Relaxed crystal structures

AuPb3 (I-42m), relaxed in r2SCAN:
{"group": "I-42m", "cell": {"a": 12.13, "c": 5.98}, "sites": [["Au", "8f", 0.2949, 0, 0], ["Pb", "8g", 0.3601, 0, 0.5], ["Pb", "8i", 0.0961, 0.0961, 0.255], ["Pb", "8i", 0.2006, 0.2006, 0.7724]]}

AuPb3 (I-42m), relaxed in PBEsol:
{"group": "I-42m", "cell": {"a": 11.982, "c": 5.914}, "sites": [["Au", "8f", 0.2939, 0, 0], ["Pb", "8g", 0.3592, 0, 0.5], ["Pb", "8i", 0.096, 0.096, 0.2579], ["Pb", "8i", 0.2012, 0.2012, 0.7678]]}

Ir3Au (R-3m), relaxed in r2SCAN:
{"group": "R-3m", "cell": {"a": 2.755, "c": 27.313}, "sites": [["Ir", "3a", 0, 0, 0], ["Ir", "6c", 0, 0, 0.2544], ["Au", "3b", 0, 0, 0.5]]}

Ca3Au (Pm-3m), relaxed in r2SCAN:
{"group": "Pm-3m", "cell": {"a": 4.914}, "sites": [["Ca", "3c", 0, 0.5, 0.5], ["Au", "1a", 0, 0, 0]]}
